Relaxed crystal structures

Ba2SbBr (R-3m), relaxed in r2SCAN+rVV10:
{"group": "R-3m", "cell": {"a": 5.003, "c": 23.003}, "sites": [["Ba", "6c", 0, 0, 0.2546], ["Sb", "3a", 0, 0, 0], ["Br", "3b", 0, 0, 0.5]]}

Ba4Sb2IBr (R-3m), relaxed in r2SCAN+rVV10:
{"group": "R-3m", "cell": {"a": 5.028, "c": 47.506}, "sites": [["Ba", "6c", 0, 0, 0.1244], ["Ba", "6c", 0, 0, 0.382], ["Sb", "6c", 0, 0, 0.2468], ["I", "3a", 0, 0, 0], ["Br", "3b", 0, 0, 0.5]]}
